Relaxed surfaces of Zn8Si18B2O47 (C2)

Miller indices refer to the conventional cell with roughly a = 62.5 Å, b = 5.0 Å, c = 6.8 Å, beta = 84.5°. A slab's termination, or an adsorbate's site, needn't be the most stable one. Unless it was free, the lattice is the bulk crystal's, which may come from another functional.

A (100) slab (2 B, 47 O, 18 Si and 8 Zn atoms), relaxed in r2SCAN with the first 49 atoms held:
75
Lattice="4.9499 0 0 0 6.7895 0 0 0 43.3525" pbc="T T F"
B 0.25 5.231 11.635
O 2.564 2.723 11.786
O 1.566 5.146 11.999
O 4.207 4.698 12.405
Si 2.696 4.134 12.571
O 2.442 3.883 14.131
Si 2.696 3.632 15.692
O 4.207 3.068 15.858
O 1.566 2.62 16.264
O 2.564 5.043 16.477
B 0.25 2.535 16.627
O 4.892 1.9 17.794
Si 2.226 5.568 17.962
O 0.708 6.122 18.01
O 3.191 6.786 18.379
Si 4.706 0.516 18.586
O 2.377 4.311 18.983
O 0.052 0.761 20.161
Si 2.83 4.209 20.545
O 4.452 4.183 20.696
Zn 0.336 2.446 21.116
Zn 0.351 5.89 21.177
O 2.244 2.868 21.251
O 2.265 5.542 21.292
O 4.722 2.16 23.033
O 4.74 6.284 23.013
Zn 2.83 5.93 23.121
Zn 2.813 2.576 23.156
O 1.983 0.849 23.581
Si 0.365 0.83 23.754
O 2.471 4.248 24.094
O 4.906 0.736 25.334
Si 2.155 4.563 25.648
O 0.606 4.987 25.833
O 3.075 5.818 26.112
Si 4.628 6.231 26.279
O 2.473 3.281 26.563
O 4.921 6.566 27.832
Si 2.837 2.761 28.036
O 4.392 2.334 28.072
O 1.916 1.473 28.357
Si 0.362 1.119 28.625
O 2.593 3.903 29.172
O 0.118 0.956 30.224
Si 2.837 3.74 30.77
O 4.391 3.387 31.038
O 1.917 2.526 31.324
Si 0.362 2.098 31.36
O 2.446 5.083 31.563
O 2.254 2.285 6.856
O 2.26 5.012 7.224
Zn 0.495 1.938 7.294
O 4.463 3.59 7.516
Si 2.817 3.572 7.64
Zn 0.467 5.264 7.601
O 4.923 0.266 8.123
O 2.444 3.364 9.257
Si 4.653 0.47 9.719
O 3.128 0.889 9.998
O 0.663 1.667 10.26
Si 2.211 2.177 10.31
O 4.921 5.845 10.441
O 0.043 1.574 32.849
Si 2.175 5.422 33.12
O 0.603 5.804 33.329
O 3.061 6.724 33.484
Si 4.61 0.282 33.729
O 2.557 4.172 34.053
O 4.89 0.57 35.308
Si 2.854 4.007 35.695
Zn 0.49 2.331 35.821
O 4.49 3.996 35.891
O 2.288 2.581 36.142
Zn 0.504 5.658 36.066
O 2.277 5.317 36.428

A (401) slab (4 B, 94 O, 36 Si and 16 Zn atoms), relaxed in r2SCAN with the first 56 atoms held:
150
Lattice="4.9499 0 0 2.4749 32.9115 0 0 0 27.6124" pbc="T T F"
Si 5.171 5.798 11.338
O 4.74 11.716 11.348
Si 2.837 22.324 11.448
O 3.183 0.008 11.455
Si 2.837 19.42 11.487
Zn 5.305 13.571 11.573
O 4.852 9.132 11.763
O 1.732 5.773 11.926
O 3.191 32.356 11.964
O 5.001 30.422 12.109
O 2.593 20.879 12.159
Si 2.153 16.656 12.313
Si 5.305 10.576 12.367
O 1.977 10.711 12.44
O 2.473 23.548 12.417
Si 4.706 31.991 12.388
O 4.041 6.011 12.481
O 2.446 18.234 12.5
O 4.722 27.251 12.501
O 5.55 16.364 12.649
B 2.725 6.327 12.68
Zn 2.813 27 12.855
O 3.081 15.831 13.345
Zn 5.285 28.972 13.393
O 4.946 13.946 13.48
O 2.417 7.225 13.659
Si 4.63 15.518 13.687
O 2.244 28.708 13.749
O 4.719 10.809 13.863
Si 2.155 23.998 13.926
O 4.892 32.291 13.953
O 2.471 25.57 14.132
Zn 2.811 10.545 14.22
O 5.556 23.686 14.267
Zn 5.288 12.517 14.758
B 2.725 0.278 14.933
O 3.075 23.153 14.963
O 4.041 0.594 15.131
O 2.247 12.266 15.112
O 4.921 21.283 15.112
Si 2.231 7.526 15.224
O 4.948 15.968 15.195
O 4.452 28.805 15.173
Si 2.83 28.941 15.246
Si 4.628 22.861 15.299
O 2.526 9.095 15.504
O 5.067 18.638 15.453
O 0.716 7.161 15.649
O 1.732 0.833 15.687
O 2.377 30.385 15.849
Zn 2.83 25.946 16.039
Si 5.312 20.097 16.126
O 3.183 6.597 16.157
Si 5.312 17.193 16.165
Si 0.221 0.807 16.274
O 2.265 27.801 16.265
O 7.078 31.432 7.322
Zn 5.641 32.553 7.705
O 5.535 25.742 7.767
O 2.277 1.211 7.892
O 2.492 27.72 7.91
Si 2.063 26.255 7.981
O 3.062 25.09 8.355
B 2.596 2.28 8.613
O 2.098 14.958 8.668
O 4.951 23.364 8.678
Si 2.854 31.345 8.733
O 3.913 2.708 8.806
O 4.463 31.189 8.765
O 5.042 17.887 8.863
Si 4.612 24.906 8.852
O 5.061 20.702 9.023
Zn 5.607 16.132 9.064
O 1.614 3.069 9.209
O 5.553 9.331 9.2
O 2.55 11.266 9.245
Si 2.099 9.813 9.359
O 7.339 32.744 9.485
Si 5.31 19.197 9.716
Si 5.315 22.138 9.702
Zn 2.877 28.397 9.716
O 3.086 8.644 9.779
O 7.215 30.17 9.754
Si 5.091 3.004 9.853
O 4.777 28.221 10.014
O 4.468 14.697 10.142
Si 2.852 14.85 10.06
O 1.906 22.413 10.123
Zn 5.316 30.155 10.123
O 5.064 6.998 10.245
O 1.92 19.293 10.17
Si 4.635 8.513 10.293
O 4.847 25.597 10.298
O 4.866 4.445 10.569
O 2.425 16.278 10.787
Si 4.709 0.317 11.006
O 4.385 22.427 11.002
Si 5.306 27.042 10.989
O 6.938 27.123 11.041
O 5.026 1.894 11.063
Zn 2.851 11.942 11.079
O 2.238 13.703 11.109
O 4.39 19.266 11.07
O 5.026 4.711 16.55
O 1.915 20.25 16.543
O 4.712 25.813 16.503
Zn 5.326 27.574 16.534
Si 4.709 6.288 16.606
O 4.463 12.394 16.572
Si 2.831 12.475 16.623
O 1.91 17.09 16.611
O 4.9 23.239 16.826
O 4.866 2.16 17.044
O 2.373 13.92 17.314
Si 7.11 31.004 17.32
O 4.395 20.224 17.442
O 2.589 32.518 17.367
Zn 2.841 9.362 17.49
O 4.381 17.104 17.49
O 1.993 24.819 17.47
O 2.302 11.296 17.598
Si 5.327 24.666 17.553
Si 5.091 3.601 17.759
O 5.561 30.873 17.834
O 4.74 9.347 17.858
Zn 5.352 11.12 17.897
Si 2.84 17.378 17.91
Si 2.835 20.32 17.896
O 4.864 6.773 18.128
Si 4.574 29.704 18.254
O 1.614 3.536 18.404
O 5.025 28.25 18.368
O 3.078 30.186 18.412
Zn 3.132 23.385 18.549
O 2.586 18.815 18.59
O 2.567 21.629 18.749
O 3.913 3.897 18.806
O 1.988 8.328 18.848
Si 2.137 14.611 18.761
Si 5.328 8.171 18.88
O 2.476 16.152 18.934
O 4.572 24.559 18.945
B 2.596 4.325 18.999
O 5.537 14.426 19.257
Si 4.538 13.261 19.632
O 2.277 5.394 19.721
O 4.967 11.797 19.703
O 3.06 13.775 19.846
Zn 3.166 6.964 19.907
O 4.603 8.084 20.291
